Relaxed surfaces of CaNb2Ir2 (I4/mmm)

Miller indices refer to the conventional cell with roughly a = 4.5 Å, c = 10.4 Å. A slab's termination, or an adsorbate's site, needn't be the most stable one. Unless it was free, the lattice is the bulk crystal's, which may come from another functional.

A (101) slab (8 Ca, 16 Ir and 16 Nb atoms), relaxed in r2SCAN+rVV10:
40
Lattice="4.4481 0 0 0 11.2391 0 0 0 31.3595" pbc="T T F"
Ca 0 11.104 7.816
Nb 0 7.901 8.492
Nb 2.224 2.457 8.574
Ir 2.224 9.118 9.113
Ir 0 3.558 9.239
Ir 2.224 0.365 10.035
Ir 0 5.96 10.087
Nb 2.224 7.119 10.542
Nb 0 1.547 10.594
Ca 0 9.489 11.494
Ca 2.224 3.872 11.586
Nb 2.224 0.599 12.618
Nb 0 6.246 12.619
Ir 2.224 7.419 13.129
Ir 0 1.791 13.158
Ir 2.224 9.781 14.148
Ir 0 4.173 14.154
Nb 2.224 5.353 14.656
Nb 0 10.956 14.656
Ca 2.224 2.103 15.674
Ca 0 7.714 15.686
Nb 0 4.464 16.703
Nb 2.224 10.1 16.704
Ir 0 0.036 17.212
Ir 2.224 5.644 17.205
Ir 0 2.398 18.231
Ir 2.224 8.026 18.202
Nb 2.224 3.571 18.74
Nb 0 9.219 18.741
Ca 0 5.945 19.773
Ca 2.224 0.328 19.866
Nb 0 2.698 20.818
Nb 2.224 8.27 20.766
Ir 2.224 3.857 21.272
Ir 0 9.452 21.324
Ir 2.224 6.259 22.12
Ir 0 0.699 22.246
Nb 0 7.36 22.786
Nb 2.224 1.916 22.868
Ca 2.224 9.952 23.544

A (112) slab (6 Ca, 12 Ir and 12 Nb atoms), relaxed in r2SCAN+rVV10:
30
Lattice="6.0436 0 0 0 6.2905 0 0 0 29.7906" pbc="T T F"
Ir 3.194 0 7.918
Nb 1.358 1.567 8.161
Ca 4.342 3.145 8.161
Nb 1.358 4.723 8.161
Ir 5.552 0 8.882
Ir 1.674 3.145 10.187
Ca 2.772 0 10.821
Nb 5.805 1.583 10.875
Nb 5.805 4.708 10.875
Ir 3.874 3.145 11.538
Ir 0.033 0 12.889
Nb 4.151 1.572 13.551
Ca 1.137 3.145 13.554
Nb 4.151 4.719 13.551
Ir 2.236 0 14.229
Ir 4.437 3.145 15.562
Ca 5.536 0 16.237
Nb 2.521 1.573 16.24
Nb 2.521 4.717 16.24
Ir 0.596 3.145 16.902
Ir 2.799 0 18.253
Nb 0.868 1.563 18.915
Nb 0.868 4.728 18.915
Ca 3.901 3.145 18.97
Ir 4.999 0 19.604
Ir 1.121 3.145 20.909
Ca 2.331 0 21.63
Nb 5.315 1.578 21.629
Nb 5.315 4.712 21.629
Ir 3.479 3.145 21.873

A (101) slab (4 Ca, 8 Ir and 8 Nb atoms), relaxed in r2SCAN+rVV10 with the first 8 atoms held:
20
Lattice="4.4481 0 0 -2.224 5.6195 0 0 0 30.3383" pbc="T T F"
Ir 0 1.795 12.106
Ir 0 4.163 13.126
Nb 2.224 5.349 13.637
Ca 2.224 2.099 14.659
Nb 0 4.468 15.68
Ir 0 0.035 16.191
Ir 0 2.403 17.211
Nb 2.224 3.588 17.722
Nb 2.224 2.423 7.556
Ir 0 3.55 8.244
Ir 2.224 0.354 9.031
Nb 0 1.487 9.521
Ca 2.224 3.858 10.566
Nb 2.224 0.613 11.587
Ca 2.224 0.319 18.822
Nb 0 2.656 19.768
Ir 2.224 3.86 20.286
Ir 0 0.667 21.24
Nb 2.224 1.854 21.824
Ca 0 4.315 22.606

A (323) slab (9 Ca, 18 Ir and 18 Nb atoms), relaxed in r2SCAN+rVV10:
45
Lattice="8.7233 0 0 3.7512 10.0794 0 0 0 24.8908" pbc="T T F"
Ca 0.281 0.05 7.749
Nb 7.489 9.016 7.799
Ir 10.342 7.932 8.1
Nb 5.575 0.316 8.319
Ir 1.393 3.12 8.317
Nb 7.764 3.181 8.695
Ir 3.003 1.185 8.87
Ca 4.358 4.238 8.989
Nb 9.847 5.536 9.1
Ir 6.088 7.38 9.233
Nb 3.495 7.52 9.702
Ir 7.47 5.388 10.002
Ir 6.887 1.419 10.292
Nb 5.833 9.497 10.437
Ca 8.979 8.339 10.572
Nb 4.372 1.473 10.97
Ca 1.15 2.608 11.204
Ir 12.093 9.601 11.179
Ir 2.577 5.652 11.272
Nb 6.608 3.572 11.562
Ir 4.134 3.681 12.231
Nb 8.866 5.667 12.152
Ca 5.67 6.723 12.445
Nb 11.198 7.779 12.739
Ir 7.207 9.765 12.66
Nb 4.732 9.873 13.328
Ir 8.764 7.794 13.619
Ca 6.439 0.758 13.687
Ir 7.971 3.845 13.712
Nb 3.217 1.894 13.921
Ca 2.361 5.107 14.319
Nb 5.507 3.949 14.454
Ir 9.425 1.948 14.599
Ir 3.87 8.058 14.889
Nb 7.845 5.925 15.188
Ir 5.253 6.066 15.658
Nb 10.217 7.91 15.79
Ca 6.983 9.208 15.901
Ir 4.586 2.181 16.02
Nb 8.548 0.186 16.196
Ir 6.197 0.247 16.573
Nb 2.014 3.05 16.572
Ir 9.722 5.514 16.791
Ca 7.308 3.316 17.142
Nb 3.851 4.43 17.092

A (215) slab (8 Ca, 16 Ir and 16 Nb atoms), relaxed in r2SCAN+rVV10:
40
Lattice="8.7233 0 0 -3.0531 8.1716 0 0 0 25.763" pbc="T T F"
Nb 3.091 0.187 7.512
Ir 5.357 0.817 8.02
Ca 2.111 5.717 7.974
Ir 1.974 2.328 8.207
Nb 4.363 3.044 8.224
Nb 5.522 5.891 8.894
Ca -1.089 3.218 9.088
Ir -0.771 6.686 9.212
Ir 4.138 7.948 9.496
Nb 0.916 0.545 9.666
Nb 2.128 3.394 10.425
Ir 4.614 4.128 10.523
Ca 4.164 0.707 10.695
Ir 0.775 5.521 10.93
Nb 3.257 6.213 11.109
Nb 7.397 0.919 11.805
Ir 1.136 1.616 12.007
Ca -2.241 6.428 12.117
Ir 6.076 3.044 12.334
Nb -0.189 3.75 12.507
Nb 0.974 6.601 13.256
Ir 3.433 7.307 13.429
Ca 3.026 3.923 13.646
Ir 2.702 0.563 13.756
Nb 5.165 1.261 13.958
Nb 6.252 4.137 14.654
Ir 0.01 4.829 14.833
Ca -0.326 1.473 15.068
Ir 4.894 6.223 15.24
Nb -1.343 6.957 15.338
Nb 2.922 1.634 16.097
Ir 5.37 2.402 16.267
Ir 1.556 3.664 16.551
Ca 1.874 7.132 16.675
Nb 3.986 4.46 16.869
Nb 5.145 7.306 17.539
Ir -1.189 8.023 17.556
Ir 7.204 1.362 17.743
Ca -1.326 4.634 17.789
Nb 0.747 1.992 18.251

A (213) slab (12 Ca, 24 Ir and 24 Nb atoms), relaxed in r2SCAN+rVV10:
60
Lattice="9.9462 0 0 -1.9892 11.9225 0 0 0 25.3526" pbc="T T F"
Ca 0.047 0.224 7.795
Nb 0.932 3.374 7.97
Nb -0.068 9.167 8.024
Ir 2.723 1.739 8.102
Ir 1.823 7.682 8.194
Nb 3.959 3.733 8.784
Nb 2.943 9.725 8.776
Ir 0.942 11.263 9.036
Ir 2.036 5.315 9.088
Ca 5.973 1.01 9.209
Ca 4.96 6.967 9.173
Ir 9.041 2.658 9.569
Nb 7.005 4.215 9.598
Ir 7.994 8.583 9.607
Nb 5.969 10.128 9.674
Nb -0.017 4.77 10.536
Nb -1.023 10.654 10.567
Ir 8.899 0.328 10.728
Ir 7.903 6.317 10.749
Ca 1.965 2.015 10.918
Ca 1.005 7.975 10.969
Ir 5.018 3.587 11.098
Ir 3.964 9.56 11.13
Nb 3.004 5.191 11.413
Nb 1.979 11.176 11.387
Nb 5.973 5.68 12.22
Nb 4.962 11.648 12.238
Ir 4.987 1.362 12.417
Ir 3.993 7.314 12.438
Ca 7.973 2.993 12.64
Ca 6.946 8.942 12.713
Ir 0.98 4.621 12.915
Ir -0.014 10.573 12.936
Nb 0.011 0.287 13.115
Nb -1 6.255 13.132
Nb 1.969 6.745 13.94
Nb 2.994 0.759 13.965
Ir 1.009 2.375 14.222
Ir -0.045 8.348 14.255
Ca 3.968 3.96 14.383
Ca 3.008 9.921 14.435
Ir 7.016 5.618 14.604
Ir 6.02 11.608 14.625
Nb 5.996 1.282 14.786
Nb 4.99 7.165 14.817
Nb 8.951 1.807 15.679
Ir 6.925 3.352 15.746
Nb 7.914 7.72 15.755
Ir 5.878 9.278 15.784
Ca -1 10.926 16.143
Ca 0.013 4.969 16.179
Ir 4.032 0.673 16.317
Ir 2.937 6.621 16.265
Nb 2.03 2.21 16.577
Nb 1.014 8.203 16.569
Ir 3.15 4.254 17.159
Nb 5.041 2.768 17.329
Ir 2.25 10.197 17.251
Nb 4.041 8.561 17.383
Ca 4.926 11.711 17.557

A (105) slab (6 Ca, 12 Ir and 12 Nb atoms), relaxed in r2SCAN+rVV10 with the first 12 atoms held:
30
Lattice="4.4481 0 0 -2.224 12.2593 0 0 0 26.0216" pbc="T T F"
Ir 0 1.63 11.022
Ca 2.224 4.19 11.255
Ir 0 6.75 11.488
Nb 0 9.311 11.723
Nb 2.224 7.293 12.659
Ir 2.224 9.854 12.894
Ca 2.224 0.155 13.127
Ir 0 2.715 13.361
Nb 0 5.276 13.596
Nb 2.224 3.259 14.532
Ir 2.224 5.82 14.767
Ca 0 8.38 15
Ca 0 0.07 7.58
Ir 2.224 2.613 7.899
Nb 2.224 5.128 7.92
Nb 0 3.153 8.951
Ir 0 5.596 9.162
Ca 2.224 8.164 9.348
Ir 0 10.803 9.668
Nb 2.224 1.091 9.856
Nb 2.224 11.321 10.78
Ir 2.224 10.956 15.233
Nb 0 1.247 15.478
Nb 0 11.504 16.448
Ir 2.224 1.8 16.541
Ca 0 4.431 16.891
Ir 2.224 7.007 17.068
Nb 2.224 9.461 17.326
Nb 0 7.446 18.282
Ir 0 9.904 18.402
